Relaxed structures from a DFT study of interstitial H in Si2N2O (Cmc21)

They can include metastable forms and reference structures, such as a clean host or a free molecule. Learned potentials proposed many of the starting structures, and made any amorphous part.

A periodic cell (HN64O32Si64, charge -1), relaxed in r2SCAN:
161
Lattice="-4.4423 -8.2515 -9.7119 4.4423 8.2515 -9.7119 13.327 2.7505 0" pbc="T T T"
N 6.389 2.068 -17.754
N 1.939 -0.681 -17.749
N 11.396 2.064 -17.747
O 8.89 1.157 -17.258
O 13.325 3.913 -17.236
Si 1.569 0.831 -16.996
Si 7.319 0.826 -16.996
Si 10.46 0.828 -16.999
Si 11.751 3.579 -16.995
N 2.489 -2.075 -15.329
N 1.947 0.689 -15.324
N 6.959 0.687 -15.328
N 10.825 0.684 -15.322
N 2.513 3.442 -15.318
N 6.387 3.433 -15.327
N 11.383 3.431 -15.318
O 8.894 -1.169 -14.889
O -0.002 -1.151 -14.85
O 4.452 1.595 -14.815
O 8.881 4.353 -14.821
Si 1.567 -0.826 -14.581
Si 7.328 -0.838 -14.565
Si 10.447 -0.831 -14.578
Si 2.882 1.926 -14.568
Si 6.029 1.916 -14.565
Si 11.759 1.921 -14.57
Si 7.308 4.676 -14.572
Si 10.454 4.672 -14.568
N 2.343 -3.461 -12.934
N 1.903 -0.677 -12.901
N 7.019 -0.665 -12.912
N 10.791 -0.685 -12.895
N 2.504 2.077 -12.897
N 6.396 2.077 -12.892
N 11.418 2.06 -12.889
N 6.946 4.823 -12.897
N 10.818 4.807 -12.89
N 15.275 7.586 -12.889
N 6.384 -3.336 -12.845
O 4.322 -1.933 -12.753
O -0.06 -4.389 -12.371
O 8.905 1.218 -12.387
O 4.447 3.915 -12.388
O 13.329 3.941 -12.376
O 8.888 6.662 -12.389
Si 2.812 -1.973 -12.209
Si -1.628 -4.689 -12.138
Si 1.509 -4.706 -12.143
Si 1.574 0.836 -12.144
Si 7.336 0.832 -12.138
Si 10.458 0.836 -12.136
Si 2.875 3.589 -12.14
Si 6.019 3.579 -12.139
Si 11.764 3.578 -12.137
Si 7.315 6.332 -12.142
Si 10.458 6.322 -12.139
Si 5.795 -1.613 -12.047
H 5.147 -0.359 -11.486
N -1.964 -4.827 -10.46
N 1.923 -4.821 -10.473
N 6.951 -4.813 -10.453
N 2.527 -2.068 -10.504
N 1.957 0.689 -10.473
N 10.84 0.68 -10.461
N 2.506 3.437 -10.467
N 6.391 3.44 -10.467
N 11.393 3.43 -10.462
N 6.951 6.187 -10.466
N 10.83 6.179 -10.466
N 11.38 8.929 -10.465
N 15.263 8.94 -10.463
N 6.386 -2.07 -10.424
N 7.041 0.717 -10.433
O -0.006 -6.662 -9.954
O 4.444 -3.932 -9.955
O 0.016 -1.156 -9.966
O 8.891 4.344 -9.961
O 4.443 7.078 -9.957
O 13.328 7.093 -9.959
O 8.892 -1.171 -9.931
O 4.465 1.619 -9.939
Si -1.58 -6.333 -9.711
Si 1.567 -6.331 -9.711
Si 2.879 -3.583 -9.735
Si 6.02 -3.567 -9.717
Si 1.595 -0.83 -9.734
Si 7.316 -0.834 -9.702
Si 10.453 -0.826 -9.7
Si 2.891 1.925 -9.714
Si 6.047 1.918 -9.714
Si 11.771 1.922 -9.703
Si 7.32 4.674 -9.713
Si 10.462 4.67 -9.706
Si 6.011 7.419 -9.71
Si 11.756 7.42 -9.708
Si 14.901 7.427 -9.714
Si 16.2 10.184 -9.717
N 2.5 -3.428 -8.056
N 1.95 -0.681 -8.055
N -1.942 -6.18 -8.035
N 6.369 -3.441 -8.024
N 6.96 -0.681 -8.017
N 10.838 -0.672 -8.029
N 2.502 2.068 -8.042
N 6.395 2.067 -8.035
N 11.398 2.077 -8.028
N 6.944 4.818 -8.041
N 10.826 4.823 -8.035
N 11.383 7.568 -8.038
N 15.271 7.567 -8.038
O 0.006 -4.346 -7.538
O 4.445 -1.586 -7.516
O 8.896 1.168 -7.52
O 4.445 3.906 -7.543
O 13.323 3.91 -7.526
O 8.88 6.661 -7.545
Si -1.565 -4.669 -7.281
Si 1.579 -4.671 -7.291
Si 2.873 -1.921 -7.291
Si 6.019 -1.923 -7.284
Si 1.568 0.827 -7.294
Si 7.325 0.83 -7.277
Si 10.466 0.84 -7.273
Si 2.876 3.577 -7.286
Si 6.016 3.573 -7.289
Si 11.747 3.594 -7.256
Si 7.312 6.327 -7.283
Si 10.45 6.33 -7.271
N 2.485 -2.069 -5.619
N 6.389 -2.07 -5.605
N 1.938 0.678 -5.62
N 6.95 0.68 -5.602
N 10.829 0.698 -5.599
N 2.514 3.434 -5.609
N 6.376 3.419 -5.62
N 11.367 3.467 -5.587
N 10.807 6.198 -5.605
O 8.895 -1.158 -5.101
O -0.016 -1.142 -5.093
O 4.433 1.576 -5.104
O 8.869 4.319 -5.09
Si 1.558 -0.827 -4.859
Si 7.322 -0.833 -4.854
Si 10.466 -0.815 -4.851
Si 2.863 1.916 -4.858
Si 6.006 1.914 -4.86
Si 7.301 4.661 -4.852
Si 11.739 1.96 -4.836
Si 10.431 4.717 -4.772
N 1.939 -0.686 -3.185
N 6.953 -0.696 -3.179
N 6.353 2.041 -3.179
N 2.468 2.057 -3.19
N 11.363 2.107 -3.168
O 8.875 1.156 -2.673
O 13.315 3.896 -2.664
Si 1.546 0.819 -2.426
Si 7.307 0.821 -2.428
Si 10.455 0.854 -2.426
Si 11.715 3.663 -2.427
N 1.938 0.677 -0.753
